Relaxed point defects in Tl3NbS4 (Fdd2)

Each is one defect in a periodic cell, named by the atoms that it adds and removes. Nearby atoms may have rearranged, and its site needn't be the most stable one. Unless it was free, the lattice is the bulk crystal's, which may come from another functional.

One S vacancy (Nb16S63Tl48, charge +2), loosely relaxed in r2SCAN+rVV10:
127
Lattice="14.3222 0 -4.1861 0 -15.3318 4.1861 0 0 -16.7444" pbc="T T T"
S 12.413 -1.439 -18.738
S 12.092 -7.013 -17.766
Tl 11.372 -3.837 -16.992
S 12.866 -12.509 -16.882
S 9.062 -9.03 -16.854
S 9.335 -1.068 -16.753
Tl 0.078 -0.516 -16.608
Tl 7.59 -3.783 -16.452
Nb 10.705 -7.629 -16.074
S 4.835 -0.127 -16.119
S 4.693 -9.488 -15.074
S 9.771 -5.77 -15.105
Tl 9.981 -11.554 -14.997
Tl 4.215 -3.936 -14.944
S 12.768 -1.81 -14.85
Tl 7.15 -7.638 -14.689
S 2.27 -6.646 -14.558
S 11.962 -8.722 -14.487
Tl 0.456 -3.977 -14.341
Nb 10.723 -15.311 -14.022
Tl 13.639 -11.345 -13.975
Nb 13.909 -3.589 -13.967
S 1.371 -10.45 -13.757
S 2.404 -1.402 -13.642
S 7.38 -12.824 -13.506
S 6.939 -2.502 -13.463
Tl 4.44 -12.435 -13.263
Nb 0.779 -12.493 -13.069
S 11.597 -13.411 -13.012
Tl 10.23 -2.595 -12.887
S 8.852 -9.56 -12.664
Tl 14.207 -15.14 -12.604
S 5.444 -5.804 -12.634
Tl 3.635 -8.543 -12.41
S 12.581 -4.54 -12.369
Tl 14.22 -7.271 -12.311
Tl 10.467 -6.742 -12.314
Tl 0.038 -8.049 -11.984
Nb 7.665 -11.314 -11.832
Nb 6.632 -4.02 -11.811
S 0.108 -5.107 -11.386
S 1.901 -13.17 -10.954
S 5.603 -10.695 -10.998
S 8.63 -4.642 -10.839
Tl 3.318 -0.902 -10.683
Tl 11.104 -10.157 -10.55
Tl 7.152 -7.652 -10.555
S 12.234 -1.452 -10.628
Tl 3.17 -5.186 -10.513
Tl 7.305 -14.964 -10.325
Nb 3.454 -14.881 -10.255
Tl 6.941 -0.314 -10.319
Tl 11.002 -14.419 -10.179
S 8.881 -12.194 -10.104
S 5.358 -3.125 -10.137
S 11.947 -6.895 -9.515
S 2.384 -8.414 -9.429
S 1.522 -2.906 -8.745
S 4.762 -14.134 -8.555
Tl 11.359 -3.785 -8.629
S 12.802 -12.359 -8.521
Tl 14.194 -0.28 -8.534
Tl 2.828 -11.306 -8.38
S 9.028 -8.964 -8.378
S 9.338 -1.066 -8.366
Tl 0.004 -0.023 -8.385
S 5.368 -6.358 -8.346
Tl 6.625 -11.474 -8.137
Tl 7.598 -3.797 -8.06
Nb 3.636 -7.688 -7.661
Nb 10.714 -7.555 -7.713
S 4.643 -0.557 -7.598
S 9.368 -14.665 -7.497
S 0.012 -10.148 -6.965
Tl 4.244 -3.773 -6.662
Tl 10.057 -11.498 -6.615
S 4.511 -9.506 -6.552
S 9.784 -5.733 -6.649
S 1.601 -13.437 -6.255
S 12.089 -8.681 -6.271
S 2.269 -6.488 -6.268
Tl 7.193 -7.669 -6.227
S 12.768 -1.992 -6.197
Tl 0.393 -3.841 -6.055
Tl 13.873 -11.413 -5.907
Nb 10.648 -15.307 -5.718
Nb 3.482 -0.006 -5.713
Nb 13.98 -3.83 -5.543
Nb 0.438 -11.687 -5.351
S 7.209 -12.744 -5.137
S 7.254 -2.416 -4.996
S 11.684 -13.51 -4.727
S 2.628 -1.909 -4.734
Tl 4.07 -12.717 -4.372
S 5.552 -5.68 -4.37
S 8.939 -9.585 -4.256
Tl 10.35 -2.747 -4.285
Tl 0.094 -8.003 -4.056
Tl 10.517 -6.811 -3.929
S 12.812 -4.902 -3.883
Tl 3.754 -8.468 -3.826
S 1.761 -10.787 -3.73
Nb 7.693 -11.312 -3.452
Tl 14.162 -7.795 -3.545
Nb 6.727 -3.971 -3.431
S 0.078 -5.134 -3.14
S 5.728 -10.598 -2.476
Tl 3.19 -5.132 -2.369
S 8.657 -4.715 -2.403
Tl 11.137 -10.328 -2.215
Tl 7.16 -7.632 -2.193
Tl 7.227 -14.982 -2.11
Tl 6.998 -0.362 -2.137
S 1.751 -13.927 -1.992
Tl 3.279 -0.909 -1.994
Tl 11.132 -14.505 -1.896
S 8.968 -12.297 -1.808
S 5.418 -3.084 -1.768
S 2.23 -8.499 -1.002
S 1.63 -3.152 -0.38
S 5.199 -6.275 -0.076
S 4.848 -14.239 -0.034
Tl 2.804 -11.73 0.047
Tl 6.728 -11.538 0.175
Nb 3.592 -7.737 0.653
S 9.574 -14.764 0.844
S 1.285 -13.812 1.922

One S vacancy (Nb16S63Tl48, charge -2), relaxed in r2SCAN+rVV10:
127
Lattice="14.3222 0 -4.1861 0 -15.3318 4.1861 0 0 -16.7444" pbc="T T T"
S 12.476 -1.385 -18.825
S 11.933 -6.947 -17.862
S 12.804 -12.352 -17.008
Tl 11.404 -3.791 -16.983
S 8.876 -8.928 -16.805
S 9.401 -1.121 -16.775
Tl 14.281 -0.032 -16.717
Tl 7.595 -3.859 -16.536
Nb 10.614 -7.592 -16.125
S 4.745 -0.686 -15.853
Tl 10.117 -11.471 -15.053
S 4.533 -9.595 -15.032
S 9.768 -5.742 -15.041
Tl 4.235 -3.87 -14.915
S 11.952 -8.759 -14.678
S 12.595 -1.998 -14.681
S 2.207 -6.645 -14.644
Tl 7.115 -7.631 -14.549
Tl 13.913 -11.389 -14.254
Tl 0.486 -3.912 -14.341
Nb 3.488 -0.048 -14.064
Nb 10.767 -15.314 -14.043
Nb 13.907 -3.684 -13.85
S 7.142 -2.551 -13.454
S 7.126 -13.014 -13.368
S 11.677 -13.451 -13.039
S 2.609 -1.892 -13.008
S 8.789 -9.721 -12.819
Tl 4.002 -12.765 -12.743
Tl 10.355 -2.753 -12.674
S 5.358 -5.704 -12.582
Tl 10.678 -6.909 -12.377
Tl 0.059 -7.938 -12.252
S 1.73 -10.749 -12.211
Tl 3.804 -8.552 -12.221
S 12.718 -4.768 -12.233
Nb 7.626 -11.415 -11.841
Nb 6.663 -4.009 -11.785
S 0.177 -5.033 -11.392
S 14.313 -9.926 -11.239
S 5.678 -10.715 -10.817
S 8.621 -4.773 -10.835
Tl 11.197 -10.155 -10.64
Tl 7.228 -7.68 -10.622
S 12.395 -1.299 -10.615
S 1.76 -14.013 -10.511
Tl 7.012 -0.32 -10.493
Tl 7.261 -15.007 -10.436
Tl 3.13 -5.121 -10.338
Tl 3.286 -0.819 -10.288
Tl 11.009 -14.451 -10.233
S 8.979 -12.233 -10.193
S 5.455 -2.998 -10.122
S 11.892 -6.977 -9.457
S 2.333 -8.191 -9.39
S 12.761 -12.256 -8.755
Tl 11.421 -3.822 -8.765
Tl 2.961 -11.398 -8.714
S 1.437 -2.788 -8.631
Tl 14.288 -15.289 -8.505
S 4.83 -14.237 -8.415
S 5.68 -6.325 -8.431
S 9.401 -0.997 -8.44
Tl 14.293 -0.125 -8.424
S 8.909 -8.953 -8.327
Tl 6.796 -11.671 -8.061
Tl 7.647 -3.774 -8.075
Nb 4.022 -7.852 -7.934
Nb 10.615 -7.557 -7.678
S 9.496 -14.549 -7.505
S 4.771 -0.511 -7.525
S 14.203 -5.263 -7.007
Tl 4.292 -3.753 -6.872
S 4.807 -9.727 -6.767
Tl 10.065 -11.344 -6.552
S 9.788 -5.668 -6.645
S 1.58 -13.286 -6.508
S 12.518 -2.003 -6.384
S 11.941 -8.73 -6.22
Tl 7.195 -7.577 -6.095
Tl 2.366 -6.428 -6.093
Tl 13.863 -11.359 -6.016
Tl 0.464 -3.897 -5.8
Nb 10.752 -15.2 -5.724
Nb 3.523 -0.005 -5.687
Nb 0.413 -11.566 -5.56
Nb 13.77 -3.679 -5.463
S 7.195 -12.917 -4.953
S 7.049 -2.483 -5.003
S 11.73 -13.392 -4.678
S 2.665 -1.897 -4.712
Tl 4.051 -12.674 -4.486
S 5.141 -5.653 -4.442
Tl 10.201 -2.699 -4.327
S 8.765 -9.646 -4.178
Tl 3.863 -8.67 -4.224
Tl 0.157 -8.066 -4.168
Tl 14.215 -7.34 -4.172
S 1.742 -10.76 -3.871
Tl 10.482 -6.856 -3.93
S 12.547 -4.593 -3.756
Nb 6.498 -4.065 -3.485
Nb 7.625 -11.424 -3.31
S 14.252 -10.159 -2.926
S 8.436 -4.893 -2.538
S 5.648 -10.821 -2.307
Tl 11.144 -10.215 -2.203
Tl 6.84 -7.794 -2.241
Tl 2.977 -5.205 -2.24
Tl 7.292 -14.985 -2.059
S 1.778 -13.968 -2.084
Tl 7.016 -0.443 -2.126
Tl 11.024 -14.464 -1.946
Tl 3.291 -0.889 -1.932
S 5.329 -3.147 -1.753
S 8.959 -12.281 -1.655
S 2.436 -8.378 -1.173
S 1.425 -2.925 -0.36
Tl 2.917 -11.548 -0.301
Tl 14.242 -15.317 -0.097
S 4.851 -14.237 0.015
S 5.309 -6.327 0.067
Tl 6.743 -11.583 0.409
Nb 3.614 -7.754 0.671
S 9.547 -14.745 0.868
S 1.559 -13.417 1.991
Nb 0.417 -11.655 2.886

One S vacancy (Nb16S63Tl48, charge +1, atomic moments summing to 0.7 μB), relaxed in r2SCAN+rVV10:
127
Lattice="14.3222 0 -4.1861 0 -15.3318 4.1861 0 0 -16.7444" pbc="T T T"
S 12.395 -1.446 -18.731
S 12.083 -6.984 -17.77
Tl 11.369 -3.833 -16.972
S 12.759 -12.432 -16.87
S 9.068 -9.027 -16.845
S 9.319 -1.07 -16.739
Tl 0.067 -0.461 -16.615
Tl 7.577 -3.767 -16.449
Nb 10.711 -7.624 -16.073
S 4.852 -0.177 -16.104
S 4.694 -9.499 -15.089
S 9.766 -5.778 -15.089
Tl 10.019 -11.576 -15.012
Tl 4.207 -3.956 -14.959
S 12.764 -1.795 -14.83
Tl 7.153 -7.651 -14.682
S 2.292 -6.636 -14.576
S 11.982 -8.731 -14.507
Tl 0.46 -3.926 -14.352
Tl 13.679 -11.385 -14.063
Nb 10.705 -15.319 -14.014
Nb 13.915 -3.57 -13.954
S 1.369 -10.356 -13.763
S 2.391 -1.414 -13.632
S 7.391 -12.837 -13.49
S 6.978 -2.499 -13.44
Tl 4.406 -12.521 -13.245
S 11.599 -13.427 -13.013
Nb 0.717 -12.389 -13.046
Tl 10.247 -2.587 -12.853
S 8.85 -9.562 -12.666
Tl 14.214 -15.145 -12.612
S 5.447 -5.796 -12.644
Tl 14.32 -0.008 -12.562
Tl 3.662 -8.584 -12.418
S 12.595 -4.531 -12.353
Tl 14.212 -7.281 -12.338
Tl 10.488 -6.749 -12.31
Tl 0.063 -8.03 -12.014
Nb 7.666 -11.319 -11.83
Nb 6.644 -4.027 -11.805
S 0.103 -5.075 -11.388
S 14.311 -10.143 -11.15
S 1.94 -13.214 -11.072
S 5.604 -10.701 -10.993
S 8.636 -4.663 -10.83
Tl 3.34 -0.859 -10.735
Tl 11.114 -10.169 -10.569
Tl 7.137 -7.672 -10.568
S 12.246 -1.443 -10.596
Tl 3.163 -5.175 -10.525
Tl 6.943 -0.318 -10.352
Tl 7.268 -14.964 -10.303
Nb 3.451 -14.878 -10.248
Tl 10.969 -14.429 -10.198
S 8.89 -12.193 -10.103
S 5.368 -3.131 -10.135
S 2.365 -8.404 -9.457
S 11.949 -6.888 -9.504
S 1.528 -2.886 -8.737
Tl 11.352 -3.777 -8.624
S 4.766 -14.073 -8.544
S 12.798 -12.359 -8.52
Tl 14.223 -0.243 -8.495
Tl 2.816 -11.375 -8.447
S 9.033 -8.959 -8.393
S 5.35 -6.37 -8.359
S 9.328 -1.073 -8.361
Tl 6.618 -11.486 -8.125
Tl 7.595 -3.806 -8.063
Nb 3.617 -7.701 -7.679
Nb 10.712 -7.556 -7.707
S 4.674 -0.579 -7.573
S 9.39 -14.66 -7.485
Tl 4.249 -3.768 -6.653
Tl 10.065 -11.511 -6.629
S 4.477 -9.533 -6.585
S 9.774 -5.743 -6.638
S 1.589 -13.429 -6.272
S 12.093 -8.684 -6.269
S 2.261 -6.501 -6.275
Tl 7.182 -7.695 -6.246
S 12.755 -2 -6.23
Tl 0.405 -3.823 -6.042
Tl 13.893 -11.423 -5.908
Nb 10.65 -15.304 -5.695
Nb 3.504 -0.016 -5.698
Nb 13.975 -3.818 -5.548
Nb 0.431 -11.681 -5.357
S 7.197 -12.78 -5.113
S 7.25 -2.435 -5
S 11.677 -13.498 -4.712
S 2.658 -1.914 -4.706
Tl 4.057 -12.735 -4.362
S 5.563 -5.698 -4.364
S 8.928 -9.6 -4.275
Tl 10.354 -2.735 -4.294
Tl 0.102 -8.013 -4.067
Tl 10.525 -6.822 -3.92
S 12.797 -4.875 -3.886
Tl 3.765 -8.48 -3.842
S 1.764 -10.789 -3.735
Tl 14.173 -7.757 -3.576
Nb 7.693 -11.325 -3.45
Nb 6.736 -3.985 -3.426
S 0.077 -5.146 -3.126
S 5.737 -10.598 -2.47
Tl 3.191 -5.111 -2.378
S 8.671 -4.713 -2.392
Tl 11.173 -10.333 -2.197
Tl 7.184 -7.653 -2.204
Tl 7.259 -14.987 -2.099
Tl 6.962 -0.373 -2.13
S 1.776 -13.94 -2.006
Tl 3.256 -0.81 -1.952
Tl 11.174 -14.462 -1.842
S 8.979 -12.286 -1.801
S 5.416 -3.096 -1.777
S 2.235 -8.509 -1.018
S 1.627 -3.135 -0.395
S 5.213 -6.297 -0.102
S 4.857 -14.232 -0.021
Tl 2.736 -11.785 0.147
Tl 6.728 -11.542 0.195
Nb 3.599 -7.748 0.636
S 9.552 -14.777 0.851
S 1.215 -13.81 1.966

One S vacancy (Nb16S63Tl48, charge -1, atomic moments summing to 0.5 μB), relaxed in r2SCAN+rVV10:
127
Lattice="14.3222 0 -4.1861 0 -15.3318 4.1861 0 0 -16.7444" pbc="T T T"
S 12.457 -1.377 -18.833
S 11.937 -6.943 -17.879
S 12.802 -12.346 -16.997
Tl 11.434 -3.796 -16.966
S 8.877 -8.923 -16.824
S 9.394 -1.104 -16.77
Tl 14.281 -0.026 -16.732
Tl 7.608 -3.847 -16.53
Nb 10.618 -7.588 -16.144
S 4.755 -0.706 -15.851
S 9.779 -5.738 -15.057
Tl 10.099 -11.453 -15.047
S 4.535 -9.592 -15.027
Tl 4.242 -3.876 -14.915
S 11.948 -8.77 -14.703
S 12.648 -2.009 -14.677
Tl 7.13 -7.63 -14.564
S 2.219 -6.646 -14.641
Tl 13.901 -11.381 -14.255
Tl 0.472 -3.927 -14.33
Nb 3.484 -0.065 -14.071
Nb 10.755 -15.301 -14.045
Nb 13.92 -3.712 -13.823
S 7.13 -12.989 -13.383
S 7.145 -2.536 -13.428
S 11.672 -13.438 -13.046
S 2.603 -1.913 -13.02
S 8.788 -9.706 -12.799
Tl 4.003 -12.761 -12.743
Tl 10.37 -2.739 -12.69
S 5.39 -5.709 -12.602
Tl 10.67 -6.916 -12.404
Tl 0.064 -7.964 -12.3
S 1.738 -10.752 -12.199
Tl 3.813 -8.557 -12.238
S 12.694 -4.752 -12.206
Nb 7.628 -11.411 -11.834
Nb 6.673 -4.011 -11.778
S 0.147 -5.085 -11.356
S 14.317 -9.917 -11.205
S 5.682 -10.715 -10.802
S 8.633 -4.777 -10.835
Tl 11.187 -10.181 -10.661
Tl 7.238 -7.696 -10.628
S 12.388 -1.283 -10.597
S 1.767 -14.023 -10.528
Tl 7.013 -0.329 -10.496
Tl 7.266 -15.005 -10.437
Tl 3.168 -5.129 -10.428
Tl 3.279 -0.849 -10.306
Tl 11.009 -14.471 -10.247
S 8.98 -12.244 -10.192
S 5.448 -3.035 -10.104
S 11.908 -6.946 -9.515
S 2.35 -8.223 -9.401
S 12.77 -12.277 -8.744
Tl 2.938 -11.486 -8.712
Tl 11.371 -3.803 -8.736
S 1.47 -2.864 -8.593
Tl 14.295 -15.306 -8.497
S 4.826 -14.249 -8.424
S 5.635 -6.371 -8.428
S 9.374 -1.005 -8.442
Tl 14.26 -0.077 -8.398
S 8.96 -8.953 -8.342
Tl 6.799 -11.667 -8.064
Tl 7.662 -3.815 -8.099
Nb 4.039 -7.947 -7.943
Nb 10.681 -7.57 -7.713
S 9.489 -14.533 -7.494
S 4.749 -0.538 -7.512
S 14.214 -5.266 -7.003
Tl 4.296 -3.567 -6.786
S 4.756 -9.781 -6.712
S 9.837 -5.696 -6.665
Tl 10.099 -11.348 -6.58
S 1.579 -13.3 -6.486
S 12.523 -1.997 -6.398
S 12.041 -8.747 -6.289
Tl 2.359 -6.381 -6.179
Tl 7.238 -7.578 -6.118
Tl 13.865 -11.41 -5.964
Tl 0.37 -3.825 -5.782
Nb 10.734 -15.194 -5.71
Nb 0.419 -11.573 -5.538
Nb 13.761 -3.676 -5.464
S 7.177 -12.914 -4.953
S 7.007 -2.496 -5.025
S 11.703 -13.387 -4.652
S 2.664 -1.892 -4.691
Tl 4.031 -12.693 -4.481
S 5.146 -5.675 -4.429
Tl 10.199 -2.672 -4.344
S 8.796 -9.645 -4.225
Tl 0.116 -8.029 -4.236
Tl 14.215 -7.333 -4.157
Tl 3.829 -8.657 -4.11
Tl 10.511 -6.851 -3.941
S 1.719 -10.755 -3.835
S 12.529 -4.577 -3.761
Nb 6.491 -4.074 -3.488
Nb 7.606 -11.385 -3.348
S 14.25 -10.148 -2.902
S 8.449 -4.878 -2.557
S 5.617 -10.729 -2.383
Tl 11.15 -10.233 -2.203
Tl 6.937 -7.735 -2.216
Tl 3.004 -5.169 -2.175
Tl 7.296 -14.981 -2.062
S 1.772 -13.96 -2.077
Tl 7.022 -0.439 -2.103
Tl 11.004 -14.452 -1.916
Tl 3.288 -0.885 -1.894
S 5.326 -3.154 -1.753
S 8.91 -12.262 -1.68
Nb 3.511 -15.327 -1.485
S 2.417 -8.391 -1.161
Tl 2.919 -11.556 -0.282
S 1.414 -2.931 -0.343
Tl 14.231 -15.316 -0.096
S 4.852 -14.216 0.007
S 5.31 -6.339 0.048
Tl 6.715 -11.548 0.401
Nb 3.614 -7.759 0.668
S 9.524 -14.737 0.87
S 1.557 -13.412 1.993
Nb 0.42 -11.653 2.9

One S vacancy (Nb16S63Tl48, charge -3, atomic moments summing to 0.6 μB), relaxed in r2SCAN+rVV10:
127
Lattice="14.3222 0 -4.1861 0 -15.3318 4.1861 0 0 -16.7444" pbc="T T T"
S 12.506 -1.368 -18.8
S 11.945 -6.972 -17.857
S 12.815 -12.355 -17.02
Tl 11.437 -3.823 -16.986
S 8.897 -8.94 -16.784
S 9.41 -1.1 -16.766
Tl 14.307 -0.031 -16.697
Tl 7.603 -3.807 -16.441
Nb 10.632 -7.598 -16.11
S 4.753 -0.705 -15.834
S 4.546 -9.61 -15.128
Tl 10.14 -11.437 -15.033
S 9.781 -5.738 -15.045
Tl 4.217 -3.889 -14.925
S 11.966 -8.765 -14.659
S 2.213 -6.676 -14.676
S 12.592 -1.999 -14.673
Tl 7.103 -7.634 -14.562
Tl 13.939 -11.398 -14.274
Tl 0.515 -3.944 -14.336
Nb 3.487 -0.063 -14.053
Nb 10.795 -15.297 -14.016
Nb 13.869 -3.691 -13.81
S 7.117 -2.505 -13.387
S 7.131 -13.02 -13.343
S 11.704 -13.436 -13.007
S 2.613 -1.911 -12.999
S 8.777 -9.723 -12.81
Tl 3.993 -12.8 -12.74
Tl 10.345 -2.723 -12.668
S 5.349 -5.685 -12.591
S 1.756 -10.764 -12.257
Tl 10.614 -6.883 -12.348
Tl 3.868 -8.578 -12.25
Tl 0.102 -7.964 -12.244
S 12.643 -4.73 -12.189
Nb 7.629 -11.42 -11.819
Nb 6.632 -3.994 -11.751
S 0.11 -5.059 -11.35
S 5.669 -10.739 -10.803
S 8.591 -4.753 -10.802
Tl 11.202 -10.156 -10.643
Tl 7.177 -7.651 -10.611
S 12.346 -1.268 -10.616
S 1.757 -14.042 -10.528
Tl 6.984 -0.327 -10.472
Tl 7.255 -14.995 -10.424
Tl 3.081 -5.144 -10.331
Tl 3.256 -0.85 -10.251
Tl 11.003 -14.459 -10.209
S 8.981 -12.233 -10.17
S 5.403 -3.011 -10.091
S 2.367 -8.317 -9.59
S 11.841 -6.94 -9.468
S 12.772 -12.259 -8.757
Tl 2.945 -11.335 -8.757
Tl 11.367 -3.796 -8.754
S 1.407 -2.812 -8.599
Tl 14.269 -15.293 -8.503
S 4.836 -14.245 -8.419
S 8.903 -8.966 -8.375
S 5.606 -6.359 -8.443
S 9.38 -0.957 -8.421
Tl 14.295 -0.145 -8.44
Tl 6.757 -11.643 -8.041
Tl 7.548 -3.743 -7.98
Nb 3.885 -7.852 -7.945
Nb 10.583 -7.554 -7.688
S 9.447 -14.523 -7.492
S 4.768 -0.558 -7.514
S -0.001 -9.946 -7.091
S 14.209 -5.326 -6.966
S 4.662 -9.742 -6.787
Tl 4.302 -4.028 -6.834
Tl 10.048 -11.317 -6.561
S 9.732 -5.686 -6.637
S 1.589 -13.298 -6.494
S 12.554 -2.03 -6.394
S 11.898 -8.733 -6.229
Tl 7.123 -7.667 -6.165
Tl 2.273 -6.441 -6.168
Tl 13.873 -11.328 -6.044
Nb 10.718 -15.158 -5.715
Tl 0.434 -3.945 -5.74
Nb 3.51 -0.038 -5.689
Nb 0.428 -11.566 -5.568
Nb 13.801 -3.701 -5.457
S 7.186 -12.895 -4.947
S 7.18 -2.403 -4.914
S 11.716 -13.353 -4.68
S 2.641 -1.897 -4.664
Tl 4.038 -12.655 -4.48
Tl 0.136 -8.056 -4.35
S 5.434 -5.658 -4.366
Tl 3.833 -8.557 -4.294
Tl 10.263 -2.642 -4.288
Tl 14.254 -0.011 -4.3
S 8.781 -9.624 -4.183
Tl 14.215 -7.353 -4.249
S 1.761 -10.727 -3.899
Tl 10.49 -6.822 -3.94
S 12.587 -4.595 -3.734
Nb 6.645 -3.998 -3.389
Nb 7.636 -11.397 -3.312
S 14.266 -10.17 -2.943
Tl 3.021 -5.211 -2.412
S 8.584 -4.786 -2.404
S 5.673 -10.778 -2.309
Tl 11.167 -10.215 -2.21
Tl 6.902 -7.741 -2.24
Tl 7.261 -14.964 -2.069
S 1.771 -13.993 -2.105
Tl 7.044 -0.435 -2.142
Tl 11.021 -14.47 -1.959
Tl 3.326 -0.889 -1.933
S 8.972 -12.272 -1.665
S 5.358 -3.14 -1.704
S 2.445 -8.356 -1.233
S 1.456 -2.937 -0.356
Tl 2.924 -11.551 -0.342
S 4.839 -14.24 -0.004
S 5.319 -6.313 0.041
Tl 6.759 -11.604 0.402
Nb 3.623 -7.752 0.614
S 9.591 -14.712 0.892
S 1.563 -13.44 1.96
Nb 0.43 -11.675 2.861

One Nb vacancy (Nb15S64Tl48, charge -5), relaxed in r2SCAN+rVV10:
127
Lattice="14.3222 0 -4.1861 0 -15.3318 4.1861 0 0 -16.7444" pbc="T T T"
S 12.655 -1.194 -18.74
S 12.013 -6.968 -17.951
S 12.817 -12.346 -17.056
Tl 11.494 -3.682 -17.032
S 9.127 -8.955 -16.773
S 9.602 -1.058 -16.65
Tl 7.619 -3.706 -16.529
Nb 10.776 -7.518 -16.125
S 4.685 -0.638 -15.995
S 14.303 -5.201 -15.564
S 9.789 -5.673 -15.167
Tl 4.212 -3.778 -15.149
Tl 10.153 -11.403 -14.998
S 4.546 -9.543 -14.989
S 12.769 -1.948 -14.766
Tl 7.156 -7.785 -14.661
S 2.274 -6.559 -14.674
S 12.115 -8.625 -14.619
Tl 13.892 -11.399 -14.352
Tl 0.497 -3.833 -14.362
Nb 3.515 -0.051 -14.134
Nb 10.928 -15.173 -13.877
Nb 13.836 -3.756 -13.885
S 7.148 -2.554 -13.578
S 7.185 -12.967 -13.224
S 2.676 -1.933 -13.132
Tl 4.041 -12.846 -12.94
S 11.786 -13.326 -12.807
S 5.547 -5.793 -12.755
Tl 10.326 -2.519 -12.796
S 8.892 -9.714 -12.628
Tl 0.162 -8.023 -12.515
Tl 10.334 -6.767 -12.38
Tl 3.814 -8.522 -12.304
Tl 14.227 -7.28 -12.302
S 12.393 -4.63 -12.343
S 1.795 -10.795 -12.182
Nb 6.682 -4.01 -11.91
Nb 7.642 -11.375 -11.692
S 8.604 -4.65 -10.808
S 5.693 -10.59 -10.747
Tl 11.215 -10.34 -10.572
Tl 3.129 -5.155 -10.64
S 12.45 -1.375 -10.558
Tl 7.256 -15.024 -10.519
S 1.777 -13.989 -10.497
Tl 7.173 -7.657 -10.535
S 5.295 -3.1 -10.343
Tl 11.092 -14.5 -10.068
Tl 6.804 -0.315 -10.132
S 8.9 -12.304 -10.023
Tl 3.104 -0.987 -10.035
S 11.842 -7.043 -9.619
S 2.303 -8.338 -9.484
S 12.904 -12.397 -8.68
Tl 2.995 -11.609 -8.691
Tl 11.321 -3.767 -8.733
S 1.477 -3.265 -8.611
S 4.915 -14.267 -8.512
S 8.955 -9.086 -8.363
S 5.319 -6.373 -8.442
S 9.412 -1.143 -8.415
Tl 0.17 -15.256 -8.172
Tl 7.281 -3.707 -8.055
Tl 6.725 -11.641 -7.948
S 4.886 -0.553 -7.855
Nb 10.613 -7.613 -7.785
Nb 3.624 -7.743 -7.722
S 9.513 -14.587 -7.376
S 0.008 -10.167 -7.104
S 14.074 -5.266 -7.024
S 9.644 -5.776 -6.782
S 4.54 -9.603 -6.737
Tl 4.218 -3.133 -6.538
Tl 10.182 -11.534 -6.436
S 1.893 -13.28 -6.255
S 11.994 -8.66 -6.302
Tl 7.128 -7.707 -6.263
S 12.473 -1.99 -6.305
S 2.306 -6.694 -6.177
Tl 14.062 -11.732 -5.859
Tl 0.414 -4.121 -5.805
Nb 10.782 -15.302 -5.644
Nb 13.741 -3.673 -5.453
Nb 0.543 -11.625 -5.448
S 7.256 -2.42 -5
S 7.073 -12.731 -4.939
S 11.654 -13.482 -4.54
S 2.342 -2.497 -4.527
S 5.577 -5.726 -4.365
S 8.854 -9.553 -4.235
Tl 14.283 -7.298 -4.174
Tl 0.264 -0.28 -4.21
Tl 0.05 -8.032 -4.113
Tl 10.531 -6.765 -4.053
Tl 10.331 -2.452 -4.122
Tl 0.219 -15.215 -4.044
Tl 3.907 -8.571 -3.912
S 1.7 -10.604 -3.784
Tl 3.881 -13.154 -3.674
S 12.54 -4.533 -3.7
Nb 6.727 -4.003 -3.451
Nb 7.622 -11.252 -3.316
S 14.304 -10.048 -2.821
Tl 2.936 -4.764 -2.713
Tl 3.476 -0.729 -2.592
S 8.686 -4.688 -2.435
S 5.779 -10.448 -2.211
Tl 11.167 -10.218 -2.236
Tl 7.015 -0.278 -2.238
Tl 7.212 -7.652 -2.142
Tl 6.946 -14.935 -1.983
Tl 10.669 -14.601 -1.956
S 1.52 -13.95 -1.943
S 5.384 -3.115 -1.831
S 8.935 -12.184 -1.694
S 2.439 -8.356 -1.151
Tl 3.141 -11.95 -0.366
S 1.407 -2.913 -0.4
S 5.411 -6.368 0.037
S 5.232 -13.989 0.199
Tl 6.795 -11.686 0.545
Nb 3.664 -7.722 0.649
S 9.681 -14.519 1.084
S 1.607 -13.368 1.971
Nb 0.455 -11.63 2.897
Tl -0.001 -15.33 3.923
